Relaxed structures from a DFT study of an adatom of Cl on free-standing monolayer 1T-SnSe2

They can include metastable forms and reference structures, such as a clean host or a free molecule. Learned potentials proposed many of the starting structures, and made any amorphous part.

A slab (ClSe72Sn36, charge -1), relaxed in HSE06:
109
Lattice="22.9362 0 0 -11.4681 19.8634 0 0 0 19" pbc="T T F"
Se 13.378 1.103 6.945
Se -0.002 11.035 6.948
Se 3.821 11.035 6.943
Se 7.644 11.035 6.946
Se -1.912 14.344 6.947
Se 1.909 14.345 6.936
Se 5.732 14.345 6.939
Se -0.001 17.656 6.942
Se 3.821 17.656 6.939
Se 5.723 1.055 6.973
Se 9.555 1.101 6.954
Se 17.202 1.103 6.952
Se 21.036 1.058 6.972
Se 0.045 4.431 6.976
Se 3.774 4.43 6.973
Se 7.617 4.398 6.977
Se 11.459 4.413 6.96
Se 15.299 4.414 6.961
Se 19.14 4.401 6.98
Se -1.91 7.727 6.961
Se 1.91 7.731 6.969
Se 5.731 7.725 6.954
Se 9.551 7.718 6.961
Se 13.38 7.725 6.962
Se 17.208 7.719 6.965
Se -3.821 11.036 6.954
Se 11.471 11.043 6.961
Se 15.289 11.043 6.965
Se -5.732 14.347 6.959
Se 9.556 14.347 6.951
Se 13.381 14.377 6.979
Se -7.608 17.689 6.975
Se -3.818 17.653 6.968
Se 7.64 17.654 6.961
Se 11.433 17.69 6.971
Se 1.912 1.104 7.065
Sn 7.638 0.004 8.532
Sn 11.465 0 8.507
Sn 15.293 0 8.505
Sn 19.12 0.004 8.527
Sn -1.878 3.292 8.529
Sn 5.7 3.291 8.527
Sn 9.546 3.3 8.528
Sn 13.379 3.306 8.514
Sn 17.212 3.3 8.529
Sn -3.809 6.618 8.534
Sn 0 6.614 8.536
Sn 3.822 6.614 8.532
Sn 7.63 6.617 8.528
Sn 11.464 6.619 8.522
Sn 15.294 6.619 8.523
Sn -5.731 9.934 8.52
Sn -1.91 9.93 8.516
Sn 1.911 9.929 8.515
Sn 5.732 9.929 8.508
Sn 9.553 9.934 8.514
Sn 13.379 9.937 8.523
Sn -3.824 13.246 8.515
Sn -0.001 13.242 8.502
Sn 3.823 13.242 8.496
Sn 7.646 13.245 8.505
Sn -7.642 13.257 8.533
Sn 11.464 13.257 8.528
Sn -9.557 16.592 8.527
Sn -5.74 16.557 8.535
Sn -1.914 16.555 8.513
Sn 1.911 16.555 8.496
Sn 5.736 16.555 8.506
Sn 9.563 16.557 8.527
Sn 1.911 3.32 8.61
Sn -7.637 19.859 8.611
Sn 11.461 19.859 8.608
Se -0.061 2.242 10.146
Se 3.884 2.243 10.147
Se 7.678 2.198 10.094
Se 11.478 2.205 10.074
Se 15.28 2.204 10.074
Se 19.081 2.197 10.092
Se -1.92 5.549 10.098
Se 9.557 5.518 10.081
Se 13.378 5.516 10.078
Se 17.2 5.517 10.084
Se 1.912 5.555 10.125
Se 5.742 5.551 10.094
Se -3.827 8.838 10.082
Se -0.002 8.84 10.082
Se 3.827 8.841 10.078
Se 7.648 8.838 10.075
Se 11.466 8.829 10.078
Se 15.29 8.828 10.08
Se -5.728 12.132 10.081
Se -1.908 12.142 10.071
Se 1.913 12.146 10.063
Se 5.731 12.141 10.063
Se 9.548 12.132 10.074
Se 13.378 12.138 10.083
Se -7.622 15.427 10.097
Se -3.813 15.442 10.081
Se 0.006 15.448 10.062
Se 3.818 15.448 10.058
Se 7.636 15.442 10.072
Se 11.442 15.427 10.092
Se -9.558 18.689 10.146
Se -5.7 18.742 10.125
Se 9.523 18.741 10.119
Se -1.898 18.758 10.076
Se 1.912 18.757 10.062
Se 5.722 18.756 10.071
Cl 1.921 1.103 12.064

A slab (ClSe72Sn36, charge -2, net moment 1 μB), relaxed in r2SCAN+rVV10:
109
Lattice="22.8928 0 0 -11.4464 19.8258 0 0 0 19" pbc="T T F"
Se 5.733 1.103 6.444
Se 9.543 1.105 6.421
Se 13.353 1.094 6.417
Se 17.165 1.108 6.442
Se 3.821 4.413 6.441
Se 7.647 4.41 6.427
Se 11.439 4.413 6.423
Se 15.271 4.41 6.428
Se 19.065 4.412 6.44
Se -1.904 7.706 6.413
Se 1.91 7.692 6.41
Se 5.727 7.717 6.415
Se 9.546 7.7 6.42
Se 13.353 7.712 6.424
Se 17.169 7.706 6.415
Se -3.804 11.019 6.411
Se -0.01 11.022 6.408
Se 3.827 11.018 6.407
Se 7.622 11.014 6.412
Se 11.459 11.013 6.425
Se 15.255 11.016 6.417
Se -5.73 14.329 6.417
Se -1.904 14.309 6.41
Se 1.905 14.322 6.41
Se 5.732 14.316 6.408
Se 9.542 14.31 6.438
Se 13.355 14.304 6.441
Se -3.833 17.631 6.416
Se 0.011 17.626 6.412
Se 3.815 17.629 6.413
Se 0.009 4.355 6.484
Se -7.671 17.653 6.487
Se 7.686 17.653 6.482
Se 1.843 1.066 6.65
Se 21.054 1.058 6.643
Se 11.441 17.709 6.65
Sn 7.624 0.01 7.993
Sn 11.447 0.001 7.991
Sn 15.272 0.009 7.989
Sn 3.778 0.066 8.031
Sn 19.12 0.06 8.027
Sn 1.945 3.243 8.026
Sn 20.956 3.24 8.024
Sn 5.729 3.309 8.02
Sn 9.541 3.306 8.001
Sn 13.356 3.304 8.001
Sn 17.17 3.305 8.018
Sn 0.001 6.582 7.993
Sn 3.821 6.6 7.987
Sn 7.633 6.611 7.998
Sn 11.448 6.61 8.001
Sn 15.264 6.61 7.999
Sn 19.076 6.598 7.987
Sn -5.722 9.914 7.99
Sn -1.905 9.906 7.984
Sn 1.908 9.906 7.983
Sn 5.726 9.913 7.985
Sn 9.539 9.913 7.997
Sn 13.356 9.913 8
Sn -3.822 13.225 7.988
Sn 0.001 13.218 7.987
Sn 3.823 13.223 7.982
Sn 7.643 13.219 7.984
Sn 11.447 13.213 8.017
Sn 15.251 13.221 7.992
Sn -5.749 16.538 7.996
Sn -1.916 16.525 7.989
Sn 1.916 16.525 7.986
Sn 5.748 16.536 7.992
Sn 9.611 16.522 8.02
Sn 13.28 16.524 8.025
Se 7.659 2.205 9.586
Se 11.438 2.199 9.577
Se 15.253 2.203 9.584
Se -1.919 5.512 9.57
Se 1.923 5.501 9.569
Se 5.735 5.532 9.583
Se 9.547 5.511 9.576
Se 13.348 5.52 9.578
Se 17.16 5.521 9.581
Se -3.802 8.803 9.563
Se -0.009 8.802 9.563
Se 3.826 8.805 9.561
Se 7.619 8.813 9.573
Se 11.456 8.803 9.577
Se 15.254 8.811 9.575
Se -5.727 12.129 9.567
Se -1.906 12.113 9.559
Se 1.907 12.128 9.56
Se 5.729 12.116 9.558
Se 9.53 12.107 9.581
Se 13.361 12.097 9.582
Se -7.633 15.41 9.573
Se -3.834 15.423 9.566
Se 0.013 15.415 9.562
Se 3.814 15.421 9.562
Se 7.652 15.407 9.568
Se -5.72 18.737 9.574
Se -1.913 18.736 9.568
Se 1.914 18.723 9.563
Se 5.721 18.745 9.572
Se 3.866 2.237 9.661
Se 19.017 2.235 9.656
Se 11.439 15.356 9.655
Se 0.007 2.526 9.931
Se -9.253 18.565 9.932
Se 9.261 18.562 9.928
Sn 0.004 0 10.206
Cl -11.445 19.823 12.593

A slab (ClSe72Sn36, charge +1), relaxed in HSE06:
109
Lattice="22.9362 0 0 -11.4681 19.8634 0 0 0 19" pbc="T T F"
Se 9.575 1.117 6.926
Se 13.38 1.115 6.93
Se 17.185 1.117 6.927
Se 5.797 1.152 6.89
Se 20.965 1.151 6.892
Se 7.657 4.442 6.927
Se 11.473 4.428 6.926
Se 15.287 4.428 6.927
Se 19.103 4.441 6.929
Se -1.909 7.738 6.946
Se 5.732 7.738 6.945
Se 9.557 7.735 6.932
Se 13.38 7.729 6.927
Se 17.203 7.735 6.933
Se -3.821 11.049 6.946
Se 7.644 11.048 6.944
Se 11.46 11.026 6.926
Se 15.3 11.026 6.927
Se 13.38 14.275 6.883
Se 1.911 14.356 6.949
Se -0.001 17.666 6.942
Se 3.824 17.666 6.942
Se 1.912 1.081 7.027
Se 0.002 4.423 6.953
Se 3.821 4.423 6.953
Se 1.911 7.735 6.953
Se 0.001 11.048 6.951
Se 3.822 11.048 6.951
Se -5.738 14.364 6.952
Se -1.914 14.359 6.952
Se 5.737 14.359 6.951
Se 9.561 14.363 6.951
Se -7.687 17.692 7.036
Se -3.831 17.668 6.952
Se 7.653 17.668 6.951
Se 11.507 17.689 7.032
Sn 7.699 0.016 8.497
Sn 11.483 0.012 8.499
Sn 15.278 0.012 8.499
Sn 19.062 0.016 8.498
Sn 3.987 0.115 8.469
Sn 22.776 0.111 8.471
Sn 1.911 3.347 8.529
Sn 9.573 3.331 8.491
Sn 13.38 3.323 8.495
Sn 17.188 3.331 8.492
Sn -1.941 3.367 8.499
Sn 5.765 3.369 8.498
Sn -3.829 6.644 8.503
Sn -0.002 6.647 8.514
Sn 3.825 6.647 8.514
Sn 7.653 6.645 8.502
Sn 11.47 6.63 8.496
Sn 15.29 6.63 8.496
Sn -5.726 9.929 8.503
Sn -1.908 9.946 8.512
Sn 1.912 9.949 8.517
Sn 5.732 9.946 8.511
Sn 9.549 9.929 8.502
Sn 13.38 9.923 8.491
Sn -7.62 13.201 8.496
Sn -3.813 13.246 8.513
Sn 7.636 13.246 8.512
Sn 11.443 13.201 8.495
Sn 0.004 13.252 8.516
Sn 3.819 13.252 8.515
Sn 13.378 16.357 8.457
Sn -5.716 16.555 8.532
Sn -1.9 16.56 8.512
Sn 1.912 16.561 8.508
Sn 5.723 16.56 8.511
Sn 9.539 16.555 8.529
Se 7.652 2.222 10.05
Se 13.379 12.142 10.048
Se -9.556 18.771 9.978
Se -0.028 2.235 10.076
Se 3.853 2.236 10.075
Se 11.47 2.219 10.059
Se 15.29 2.219 10.059
Se 19.108 2.222 10.051
Se -1.918 5.54 10.075
Se 1.912 5.535 10.085
Se 5.742 5.541 10.074
Se 9.559 5.529 10.06
Se 13.38 5.528 10.058
Se 17.2 5.528 10.061
Se -3.822 8.839 10.073
Se 0 8.843 10.08
Se 3.823 8.843 10.08
Se 7.646 8.84 10.072
Se 11.469 8.837 10.06
Se 15.29 8.837 10.061
Se -5.728 12.138 10.074
Se 9.551 12.137 10.073
Se -1.91 12.151 10.079
Se 1.912 12.152 10.082
Se 5.733 12.15 10.078
Se -7.653 15.427 10.07
Se 11.474 15.426 10.07
Se -3.82 15.459 10.085
Se 0.001 15.461 10.077
Se 3.822 15.461 10.077
Se 7.643 15.459 10.083
Se -5.71 18.792 10.072
Se -1.898 18.772 10.072
Se 1.912 18.771 10.069
Se 5.722 18.772 10.071
Se 9.533 18.79 10.073
Cl -9.575 18.838 12.117

A slab (ClSe72Sn36, net moment 1 μB), relaxed in HSE06:
109
Lattice="22.9362 0 0 -11.4681 19.8634 0 0 0 19" pbc="T T F"
Se 5.771 1.134 6.406
Se 9.582 1.11 6.382
Se 13.401 1.09 6.392
Se 17.244 1.067 6.446
Se 19.181 4.304 6.431
Se 3.864 4.44 6.417
Se 7.67 4.432 6.392
Se 11.488 4.417 6.372
Se 15.316 4.396 6.372
Se -1.891 7.686 6.392
Se 1.905 7.693 6.407
Se 5.749 7.745 6.395
Se 9.567 7.741 6.376
Se 13.391 7.731 6.353
Se 17.229 7.699 6.36
Se -3.82 11.033 6.366
Se -0.004 11.021 6.394
Se 3.813 11.026 6.407
Se 7.642 11.058 6.398
Se 11.462 11.065 6.372
Se 15.281 11.066 6.352
Se -1.922 14.345 6.384
Se 1.903 14.337 6.412
Se 5.717 14.349 6.44
Se -5.758 14.379 6.373
Se 9.541 14.392 6.445
Se 13.312 14.452 6.417
Se 3.821 17.638 6.437
Se -3.853 17.667 6.387
Se -0.009 17.651 6.396
Se -0.001 4.307 6.501
Se 7.631 17.647 6.546
Se -7.743 17.711 6.476
Se 1.931 1.123 6.579
Se 21.169 0.859 6.707
Se 11.318 17.901 6.688
Sn 7.656 0.021 7.944
Sn 9.581 3.322 7.945
Sn 13.394 3.311 7.936
Sn -3.8 6.586 7.941
Sn 11.486 6.631 7.927
Sn 15.305 6.62 7.914
Sn -5.73 9.936 7.913
Sn -1.915 9.913 7.944
Sn 9.565 9.943 7.94
Sn 13.384 9.945 7.909
Sn -3.842 13.249 7.933
Sn -7.668 13.282 7.923
Sn -1.936 16.556 7.945
Sn 11.468 0.001 7.952
Sn 3.832 0.104 7.979
Sn 2.01 3.27 7.994
Sn 5.778 3.336 7.979
Sn 17.212 3.296 7.958
Sn 0.007 6.579 7.982
Sn 3.847 6.622 7.964
Sn 7.667 6.637 7.953
Sn 1.903 9.91 7.961
Sn 5.737 9.932 7.962
Sn -0.017 13.232 7.959
Sn 3.806 13.226 7.981
Sn 7.635 13.239 7.983
Sn 11.46 13.256 7.962
Sn 1.889 16.545 7.975
Sn 5.705 16.534 8.038
Sn -5.77 16.58 7.956
Sn 3.814 19.854 7.98
Sn 21.059 3.197 8.078
Sn 9.549 16.539 8.08
Sn 13.293 16.639 8.051
Sn 7.631 19.859 8.09
Se 7.692 2.224 9.523
Se 11.489 2.214 9.506
Se 15.29 2.212 9.52
Se -1.919 5.503 9.542
Se 1.936 5.495 9.534
Se 5.777 5.544 9.533
Se 9.592 5.535 9.503
Se 13.401 5.528 9.486
Se 17.208 5.519 9.494
Se -3.831 8.817 9.486
Se -0.008 8.809 9.52
Se 3.823 8.819 9.525
Se 7.666 8.841 9.514
Se 11.491 8.841 9.486
Se 15.3 8.836 9.467
Se -5.751 12.145 9.477
Se -1.935 12.13 9.502
Se 1.889 12.121 9.527
Se 5.723 12.123 9.539
Se 9.563 12.134 9.525
Se 13.386 12.145 9.488
Se -0.03 15.443 9.519
Se -7.665 15.456 9.519
Se -3.846 15.456 9.501
Se -5.741 18.79 9.513
Se -1.923 18.763 9.508
Se 1.889 18.757 9.532
Se 19.084 2.211 9.618
Se 3.919 2.257 9.611
Se 3.785 15.429 9.562
Se 7.619 15.41 9.598
Se 11.461 15.423 9.611
Se 5.682 18.754 9.599
Se 0.03 2.498 9.919
Se -9.285 18.634 9.898
Se 9.253 18.579 9.986
Sn 11.446 19.844 10.303
Cl -11.442 19.85 12.648

A slab (ClSe72Sn36, charge -1), relaxed in HSE06:
109
Lattice="22.9362 0 0 -11.4681 19.8634 0 0 0 19" pbc="T T F"
Se 9.556 1.089 6.948
Se 13.38 1.09 6.939
Se 17.203 1.089 6.948
Se 11.459 4.403 6.944
Se 15.3 4.403 6.943
Se -1.907 7.72 6.945
Se 5.73 7.72 6.945
Se 9.55 7.712 6.945
Se 13.38 7.718 6.942
Se 17.209 7.712 6.945
Se -3.819 11.031 6.942
Se 0.001 11.032 6.943
Se 3.822 11.032 6.943
Se 7.642 11.031 6.942
Se 11.47 11.038 6.949
Se 15.29 11.038 6.95
Se -1.908 14.339 6.948
Se 1.912 14.339 6.943
Se 5.732 14.339 6.947
Se 0.002 17.645 6.946
Se 3.821 17.645 6.946
Se 5.723 1.045 6.97
Se 21.036 1.046 6.97
Se 0.047 4.42 6.964
Se 3.776 4.42 6.964
Se 7.617 4.388 6.965
Se 19.143 4.389 6.965
Se 1.911 7.726 6.959
Se -5.73 14.341 6.954
Se 9.553 14.341 6.953
Se 13.38 14.371 6.973
Se -3.815 17.643 6.969
Se 7.638 17.643 6.969
Se -7.605 17.681 6.972
Se 11.428 17.681 6.972
Se 1.912 1.091 7.062
Sn -1.879 3.284 8.519
Sn 5.702 3.284 8.52
Sn 9.546 3.292 8.516
Sn 13.38 3.298 8.498
Sn 17.213 3.292 8.516
Sn -3.808 6.61 8.515
Sn 0.001 6.606 8.522
Sn 3.822 6.607 8.522
Sn 7.631 6.609 8.515
Sn 11.464 6.611 8.501
Sn 15.295 6.611 8.501
Sn -5.73 9.926 8.503
Sn -1.909 9.922 8.504
Sn 1.912 9.922 8.51
Sn 5.732 9.922 8.504
Sn 9.553 9.926 8.503
Sn 13.38 9.929 8.506
Sn -7.641 13.249 8.523
Sn -3.823 13.237 8.509
Sn -0.001 13.234 8.504
Sn 3.824 13.234 8.504
Sn 7.646 13.237 8.509
Sn 11.464 13.249 8.523
Sn -5.74 16.549 8.533
Sn -1.912 16.546 8.517
Sn 1.912 16.546 8.505
Sn 5.735 16.546 8.516
Sn 9.563 16.549 8.533
Sn -9.557 16.583 8.527
Sn -3.829 19.859 8.529
Sn -0.003 19.855 8.506
Sn 3.826 19.855 8.506
Sn 7.652 19.859 8.529
Sn 1.911 3.312 8.599
Sn -7.636 19.849 8.607
Sn 11.46 19.849 8.606
Se -0.061 2.235 10.139
Se 3.884 2.235 10.139
Se 7.679 2.193 10.086
Se 11.479 2.201 10.064
Se 15.28 2.201 10.064
Se 19.081 2.193 10.086
Se -1.92 5.542 10.083
Se 1.912 5.548 10.113
Se 5.743 5.543 10.083
Se 9.559 5.511 10.065
Se 13.38 5.51 10.058
Se 17.2 5.511 10.065
Se -3.828 8.828 10.065
Se -0.004 8.83 10.072
Se 3.827 8.83 10.072
Se 7.651 8.828 10.065
Se 11.469 8.818 10.061
Se 15.291 8.818 10.061
Se -5.729 12.12 10.069
Se -1.91 12.13 10.066
Se 1.912 12.135 10.066
Se 5.733 12.13 10.066
Se 9.552 12.12 10.069
Se 13.38 12.127 10.073
Se -7.62 15.416 10.093
Se -3.815 15.432 10.079
Se 0.005 15.439 10.069
Se 3.818 15.439 10.068
Se 7.638 15.432 10.079
Se 11.443 15.416 10.093
Se -9.557 18.68 10.146
Se -5.7 18.734 10.123
Se 9.523 18.735 10.123
Se -1.899 18.752 10.077
Se 1.912 18.753 10.066
Se 5.722 18.752 10.077
Cl 1.913 1.074 12.061

A slab (ClSe72Sn36, charge +1), relaxed in rev-vdW-DF2:
109
Lattice="23.0873 0 0 -11.5437 19.9942 0 0 0 19" pbc="T T F"
Se 9.62 14.282 6.836
Se 1.951 1.129 6.949
Se 7.677 11.057 6.937
Se 11.562 11.057 6.936
Se 5.777 1.106 6.969
Se 9.62 1.105 6.972
Se 13.462 1.106 6.972
Se 17.286 1.131 6.952
Se 21.161 1.13 7.035
Se 3.853 4.447 6.963
Se 7.698 4.434 6.963
Se 11.542 4.434 6.964
Se 15.386 4.448 6.965
Se 0 4.458 6.98
Se 19.239 4.457 6.982
Se 9.62 7.749 6.953
Se -1.924 7.785 6.979
Se 1.925 7.783 6.973
Se 5.768 7.76 6.962
Se 13.471 7.759 6.962
Se 17.314 7.783 6.975
Se -3.848 11.116 6.98
Se 0.001 11.116 6.981
Se 3.848 11.11 6.973
Se 15.393 11.109 6.972
Se -5.775 14.446 6.983
Se -1.923 14.444 6.985
Se 1.929 14.447 6.985
Se 5.773 14.448 6.97
Se 13.468 14.446 6.967
Se -7.711 17.774 6.985
Se -3.852 17.77 6.982
Se 0.006 17.77 6.983
Se 3.866 17.775 6.99
Se 7.753 17.813 7.067
Se 11.491 17.808 7.058
Sn 9.623 16.368 8.396
Sn 9.62 9.959 8.542
Sn 7.66 13.249 8.531
Sn 11.581 13.248 8.529
Sn 3.876 0.004 8.578
Sn 15.362 0.005 8.582
Sn 0.096 0.114 8.577
Sn 19.139 0.121 8.582
Sn 5.78 3.333 8.567
Sn 9.619 3.326 8.571
Sn 13.459 3.334 8.569
Sn -1.923 3.381 8.595
Sn 1.942 3.373 8.571
Sn 17.296 3.376 8.574
Sn -3.851 6.688 8.58
Sn 0.003 6.687 8.578
Sn 3.85 6.668 8.571
Sn 7.695 6.65 8.566
Sn 11.544 6.65 8.566
Sn 15.389 6.669 8.572
Sn -5.769 10.002 8.578
Sn -1.924 10.008 8.582
Sn 1.922 10.002 8.578
Sn 5.759 9.968 8.566
Sn 13.481 9.968 8.566
Sn -7.687 13.321 8.577
Sn -3.845 13.331 8.587
Sn -0.002 13.331 8.587
Sn 3.841 13.322 8.579
Sn -9.61 16.655 8.593
Sn -5.767 16.659 8.586
Sn -1.923 16.66 8.586
Sn 1.921 16.659 8.589
Sn 5.764 16.656 8.598
Sn -3.841 19.991 8.578
Sn -0.008 19.991 8.579
Se 9.621 12.203 10.118
Se 7.739 15.501 10.126
Se 11.505 15.501 10.124
Se 9.617 18.881 10.109
Se 3.845 2.225 10.167
Se 7.693 2.218 10.174
Se 11.545 2.218 10.175
Se 15.394 2.227 10.17
Se 0.02 2.272 10.199
Se 19.219 2.276 10.203
Se 5.77 5.549 10.17
Se 9.619 5.548 10.168
Se 13.469 5.55 10.171
Se -1.923 5.581 10.19
Se 1.928 5.569 10.18
Se 17.311 5.571 10.183
Se -3.848 8.897 10.184
Se 0.001 8.896 10.184
Se 3.847 8.882 10.177
Se 7.699 8.878 10.159
Se 11.541 8.878 10.159
Se 15.393 8.883 10.178
Se -5.775 12.221 10.184
Se -1.924 12.222 10.189
Se 1.928 12.221 10.185
Se 5.772 12.2 10.169
Se 13.468 12.2 10.168
Se -7.707 15.545 10.189
Se 3.86 15.545 10.192
Se -3.851 15.551 10.189
Se 0.004 15.551 10.19
Se -9.622 18.894 10.183
Se -5.772 18.881 10.184
Se -1.925 18.882 10.184
Se 1.923 18.881 10.187
Se 5.773 18.896 10.188
Cl 9.643 19.609 12.164

A slab (ClSe72Sn36, net moment 1 μB), relaxed in rev-vdW-DF2:
109
Lattice="23.0873 0 0 -11.5437 19.9942 0 0 0 19" pbc="T T F"
Se 13.468 14.299 6.836
Se 5.803 1.139 6.933
Se 21.132 1.139 6.934
Se 11.552 4.445 6.942
Se 15.384 4.445 6.942
Se 7.693 4.463 6.942
Se 19.242 4.463 6.942
Se 13.468 7.749 6.931
Se 9.616 7.769 6.942
Se 17.319 7.769 6.943
Se 11.518 11.076 6.921
Se 15.417 11.076 6.922
Se 1.924 1.122 7.01
Se 9.624 1.102 6.953
Se 13.468 1.11 6.954
Se 17.312 1.102 6.953
Se -0.01 4.473 6.958
Se 3.858 4.473 6.957
Se -1.925 7.784 6.955
Se 1.924 7.795 6.96
Se 5.773 7.784 6.954
Se -3.854 11.126 6.957
Se 0.007 11.131 6.964
Se 3.841 11.131 6.964
Se 7.703 11.126 6.956
Se -5.775 14.444 6.957
Se 1.924 14.443 6.971
Se 9.624 14.444 6.957
Se -1.928 14.454 6.972
Se 5.776 14.454 6.972
Se -7.761 17.829 7.044
Se -3.857 17.788 6.974
Se -0.012 17.781 6.968
Se 3.861 17.781 6.968
Se 7.705 17.789 6.975
Se 11.61 17.83 7.045
Sn 13.468 16.384 8.405
Sn 9.627 3.34 8.548
Sn 17.309 3.34 8.549
Sn 11.543 6.659 8.543
Sn 15.392 6.659 8.544
Sn -5.76 9.977 8.549
Sn 9.608 9.977 8.548
Sn 13.468 9.969 8.526
Sn 11.507 13.26 8.523
Sn 15.428 13.26 8.523
Sn 7.723 0.011 8.567
Sn 11.55 0.005 8.562
Sn 15.385 0.005 8.562
Sn 19.212 0.011 8.568
Sn 3.946 0.122 8.559
Sn 22.989 0.122 8.56
Sn 13.468 3.333 8.55
Sn -1.942 3.381 8.551
Sn 1.924 3.384 8.57
Sn 5.79 3.381 8.551
Sn -3.85 6.677 8.551
Sn -0.002 6.694 8.558
Sn 3.85 6.694 8.558
Sn 7.699 6.677 8.551
Sn -1.923 10.011 8.561
Sn 1.924 10.016 8.565
Sn 5.771 10.011 8.56
Sn -3.843 13.334 8.565
Sn 0.001 13.34 8.573
Sn 3.847 13.34 8.573
Sn 7.691 13.334 8.565
Sn -5.771 16.669 8.589
Sn -1.925 16.668 8.575
Sn 1.924 16.669 8.571
Sn 5.773 16.668 8.575
Sn 9.619 16.669 8.589
Se 9.62 5.568 10.15
Se 13.468 5.556 10.145
Se 11.538 8.876 10.142
Se 15.397 8.876 10.142
Se 13.468 12.216 10.109
Se -7.744 15.495 10.127
Se 11.592 15.495 10.127
Se -9.62 18.885 10.1
Se 7.686 2.232 10.15
Se 11.551 2.223 10.156
Se 15.384 2.223 10.156
Se 19.249 2.232 10.151
Se -0.028 2.274 10.183
Se 3.876 2.274 10.182
Se -1.928 5.577 10.16
Se 1.924 5.598 10.169
Se 5.776 5.577 10.159
Se 17.315 5.568 10.15
Se -3.855 8.883 10.16
Se 0.005 8.899 10.165
Se 3.843 8.899 10.165
Se 7.703 8.883 10.16
Se -5.77 12.204 10.156
Se -1.928 12.237 10.17
Se 1.924 12.231 10.173
Se 5.776 12.237 10.17
Se 9.618 12.204 10.155
Se -3.85 15.548 10.181
Se 7.699 15.548 10.18
Se -0.01 15.555 10.176
Se 3.858 15.555 10.175
Se -5.772 18.927 10.178
Se -1.921 18.892 10.171
Se 1.924 18.901 10.169
Se 5.769 18.892 10.172
Se 9.62 18.927 10.179
Cl -9.618 19.616 12.164

A slab (ClSe72Sn36, charge -1), relaxed in rev-vdW-DF2:
109
Lattice="23.0873 0 0 -11.5437 19.9942 0 0 0 19" pbc="T T F"
Se 5.771 1.116 6.397
Se 9.626 1.112 6.373
Se 13.461 1.112 6.374
Se 17.315 1.115 6.4
Se -0.001 4.388 6.441
Se 3.85 4.441 6.401
Se 7.696 4.444 6.386
Se 11.543 4.443 6.382
Se 15.39 4.443 6.386
Se 19.235 4.44 6.399
Se -1.92 7.768 6.373
Se 1.919 7.769 6.375
Se 5.775 7.781 6.378
Se 9.618 7.775 6.383
Se 13.466 7.774 6.382
Se 17.31 7.779 6.374
Se -3.848 11.107 6.37
Se 0 11.108 6.371
Se 3.847 11.107 6.375
Se 7.692 11.101 6.377
Se 11.542 11.105 6.385
Se 15.393 11.1 6.372
Se -5.776 14.447 6.368
Se -1.923 14.439 6.368
Se 1.922 14.439 6.371
Se 5.774 14.447 6.374
Se 9.622 14.437 6.399
Se 13.462 14.437 6.396
Se -7.744 17.8 6.435
Se -3.856 17.772 6.369
Se 0 17.772 6.37
Se 3.856 17.771 6.373
Se 7.742 17.799 6.44
Se 1.85 1.07 6.604
Se 21.237 1.068 6.608
Se 11.541 17.855 6.603
Sn 7.685 0.009 7.964
Sn 11.543 0.002 7.97
Sn 15.401 0.009 7.967
Sn 3.805 0.06 8.005
Sn 19.281 0.06 8.009
Sn 1.954 3.266 8.01
Sn 5.772 3.332 7.997
Sn 9.618 3.331 7.98
Sn 13.467 3.331 7.98
Sn 17.314 3.332 7.998
Sn 21.131 3.266 8.01
Sn -0.001 6.632 7.975
Sn 3.851 6.651 7.97
Sn 7.694 6.664 7.982
Sn 11.543 6.664 7.983
Sn 15.391 6.664 7.98
Sn 19.235 6.651 7.967
Sn -1.923 9.987 7.967
Sn 1.922 9.987 7.969
Sn 5.773 9.996 7.975
Sn 9.618 9.997 7.981
Sn 13.467 9.997 7.979
Sn 17.313 9.996 7.969
Sn -3.856 13.335 7.964
Sn -0.001 13.329 7.971
Sn 3.855 13.335 7.969
Sn 7.708 13.333 7.969
Sn 11.543 13.328 7.995
Sn 15.377 13.333 7.963
Sn -5.801 16.677 7.968
Sn -1.934 16.665 7.964
Sn 1.932 16.665 7.967
Sn 5.799 16.678 7.974
Sn 9.692 16.668 8.009
Sn 13.393 16.667 8.004
Se 7.713 2.225 9.583
Se 11.543 2.22 9.576
Se 15.373 2.226 9.585
Se -1.933 5.545 9.576
Se 1.931 5.545 9.577
Se 5.784 5.565 9.586
Se 9.623 5.555 9.58
Se 13.463 5.556 9.579
Se 17.301 5.567 9.584
Se -3.848 8.882 9.565
Se -0.002 8.878 9.567
Se 3.845 8.881 9.569
Se 7.695 8.886 9.579
Se 11.544 8.881 9.58
Se 15.391 8.887 9.575
Se -5.776 12.222 9.563
Se -1.929 12.217 9.562
Se 1.926 12.217 9.565
Se 5.774 12.222 9.569
Se 9.616 12.201 9.585
Se 13.472 12.201 9.582
Se -7.708 15.548 9.57
Se 7.707 15.549 9.576
Se -3.857 15.555 9.562
Se -0.002 15.555 9.563
Se 3.854 15.556 9.567
Se -5.776 18.893 9.571
Se -1.93 18.884 9.563
Se 1.927 18.884 9.566
Se 5.775 18.894 9.576
Se 3.906 2.254 9.659
Se 19.179 2.255 9.66
Se 11.544 15.482 9.657
Se -0.001 2.561 9.942
Se -9.327 18.713 9.936
Se 9.325 18.713 9.94
Sn -0.001 0 10.237
Cl 11.544 19.988 12.632
